Relaxed surfaces of CuAlSeTe (I212121)

Miller indices refer to the conventional cell with roughly a = 5.9 Å, b = 5.9 Å, c = 11.5 Å. A slab's termination, or an adsorbate's site, needn't be the most stable one. Unless it was free, the lattice is the bulk crystal's, which may come from another functional.

A (101) slab (6 Al, 6 Cu, 6 Se and 6 Te atoms), relaxed in r2SCAN with the first 10 atoms held:
24
Lattice="5.8531 0 0 -2.9265 6.4574 0 0 0 29.2095" pbc="T T F"
Cu 1.463 3.725 11.601
Se 0 1.859 12.369
Al 1.463 0.028 13.015
Te 2.894 4.446 13.624
Al 4.39 2.405 14.232
Se 2.927 0.575 14.878
Cu 1.463 5.166 15.646
Te 0.032 3.104 16.243
Cu 1.463 1.042 16.84
Se 2.927 5.634 17.608
Se 0.014 4.402 7.374
Te -0.096 0.543 8.14
Al 1.013 2.779 8.677
Al -1.499 5.085 9.036
Se 3.04 3.148 9.845
Cu 4.607 1.286 10.308
Te 0.059 5.811 11.021
Al -1.491 3.803 18.242
Te 2.913 1.692 18.859
Al 1.596 6.164 19.595
Se 0.099 4.243 20.032
Cu 1.008 1.884 20.477
Cu -1.473 5.628 20.964
Te 5.455 0.401 21.914

A (102) slab (10 Al, 10 Cu, 10 Se and 10 Te atoms), relaxed in r2SCAN:
40
Lattice="5.8531 0 0 0 16.4538 0 0 0 22.6655" pbc="T T F"
Te 5.807 4.984 6.947
Se 0.08 8.981 6.985
Te 0.069 13.159 6.988
Se 5.836 0.619 7.415
Cu 0.863 2.802 7.791
Cu 1.181 7.034 7.823
Al 0.906 10.879 7.955
Al 0.926 15.127 8.455
Al 4.555 5.095 9.146
Cu 4.76 9.168 9.054
Al 4.339 0.91 9.24
Se 3.144 7.102 9.208
Te 2.867 3.023 9.331
Te 3.093 11.206 9.334
Cu 4.772 13.348 9.291
Se 3.138 15.221 9.339
Al 1.691 6.975 11.114
Cu 1.458 15.118 11.091
Se 0.105 5.084 11.235
Te 0.071 0.857 11.333
Te 0.123 9.084 11.333
Se 0.105 13.085 11.43
Cu 1.458 3.051 11.574
Al 1.691 11.194 11.551
Se 3.138 2.947 13.326
Te 3.093 6.962 13.332
Te 2.867 15.145 13.335
Al 4.339 0.805 13.426
Cu 4.772 4.821 13.375
Se 3.144 11.066 13.457
Al 4.555 13.073 13.52
Cu 4.76 9.001 13.611
Al 0.926 3.042 14.211
Al 0.906 7.289 14.71
Cu 1.181 11.134 14.843
Cu 0.863 15.366 14.875
Se 5.836 1.096 15.251
Te 0.069 5.01 15.677
Se 0.08 9.187 15.68
Te 5.807 13.185 15.719

A (110) slab (6 Al, 6 Cu, 6 Se and 6 Te atoms), relaxed in r2SCAN with the first 8 atoms held:
24
Lattice="7.0896 0 0 -2.2302 6.7297 0 0 0 24.7026" pbc="T T F"
Te 1.846 2.556 11.28
Cu 4.315 3.305 11.303
Te 4.249 5.884 11.326
Al -0.365 6.684 11.303
Se 0.698 5.876 13.335
Cu 5.232 0.098 13.378
Se 5.41 2.583 13.422
Al 0.592 3.448 13.378
Te 1.755 2.46 6.742
Te 4.177 5.89 7.092
Cu 1.508 0.23 7.847
Al 3.67 3.499 7.999
Cu 1.003 3.39 8.985
Al 5.258 0.137 9.204
Se 5.457 2.55 9.277
Se 0.782 5.889 9.329
Al 4.296 3.417 15.418
Te 4.403 6.015 15.424
Te 1.846 2.509 15.462
Cu -0.053 6.653 15.583
Al 4.694 0.266 16.81
Cu 0.222 3.765 16.945
Se 5.246 2.535 17.416
Se 0.641 5.933 17.749

A (011) slab (6 Al, 6 Cu, 6 Se and 6 Te atoms), relaxed in r2SCAN with the first 10 atoms held:
24
Lattice="5.886 0 0 2.943 6.4499 0 0 0 29.3418" pbc="T T F"
Cu 5.886 0.599 11.78
Te 4.414 2.641 12.346
Al 5.886 4.691 12.98
Se 1.534 0.095 13.679
Al 2.943 1.948 14.377
Te 7.357 3.998 15.011
Cu 2.943 6.041 15.577
Se 4.352 1.423 16.287
Cu 5.886 3.254 16.996
Te 4.414 5.297 17.562
Te 7.3 6.414 7.058
Al 5.357 1.817 8.437
Se 4.383 3.952 8.458
Al 5.935 5.668 9.119
Te 1.541 1.332 9.865
Cu 2.962 3.422 10.367
Se 7.325 5.223 11.089
Al 2.982 0.864 18.221
Se 1.548 2.755 18.814
Al 2.98 4.571 19.641
Te 4.533 0.282 20.276
Cu 5.619 2.739 20.307
Cu 5.682 5.272 21.039
Se 4.038 3.862 21.63

A (001) slab (6 Al, 6 Cu, 6 Se and 6 Te atoms), relaxed in r2SCAN:
24
Lattice="5.8531 0 0 0 5.886 0 0 0 31.5034" pbc="T T F"
Te 2.546 4.608 6.888
Cu 3.741 5.34 8.941
Al 1.838 3.505 8.954
Se 2.895 1.574 10.013
Se 5.722 4.403 10.059
Cu 1.495 5.824 11.256
Al 4.393 2.883 11.404
Te 0.086 1.412 12.893
Te 2.871 4.389 12.903
Cu 1.452 2.92 14.447
Al 4.39 5.866 14.432
Se 2.927 1.423 15.752
Se 0 4.424 15.752
Cu 4.401 2.92 17.056
Al 1.463 5.866 17.071
Te 5.767 1.412 18.611
Te 2.982 4.389 18.6
Al 1.46 2.883 20.099
Cu 4.358 5.824 20.248
Se 0.131 4.403 21.445
Se 2.958 1.574 21.49
Al 4.015 3.505 22.55
Cu 2.112 5.34 22.563
Te 3.307 4.608 24.615

A (101) slab (8 Al, 8 Cu, 8 Se and 8 Te atoms), relaxed in r2SCAN with the first 11 atoms held:
32
Lattice="5.8531 0 0 -2.9265 6.4574 0 0 0 34.4486" pbc="T T F"
Te 2.894 4.446 13.624
Al 4.39 2.405 14.232
Se 2.927 0.575 14.878
Cu 1.463 5.166 15.646
Te 0.032 3.104 16.243
Cu 1.463 1.042 16.84
Se 2.927 5.634 17.608
Al -1.463 3.803 18.254
Te 2.894 1.763 18.863
Al 1.463 6.18 19.471
Se 0 4.349 20.117
Se 0.034 4.401 7.38
Te -0.078 0.548 8.13
Al 1.016 2.784 8.71
Al -1.487 5.09 9.026
Se 3.07 3.145 9.839
Cu 4.643 1.293 10.303
Te 0.078 5.815 11.009
Cu 1.45 3.706 11.549
Se 0.028 1.847 12.367
Al 1.494 0.018 13.014
Cu 1.459 2.505 20.859
Te 0.056 0.439 21.456
Cu -1.425 4.861 22.06
Se 2.934 3.039 22.766
Al 4.375 1.207 23.421
Te 0.008 5.553 24.068
Al 1.624 3.561 24.778
Se 0.114 1.651 25.211
Cu -1.913 5.756 25.666
Cu 4.397 3.033 26.145
Te 2.548 4.258 27.1
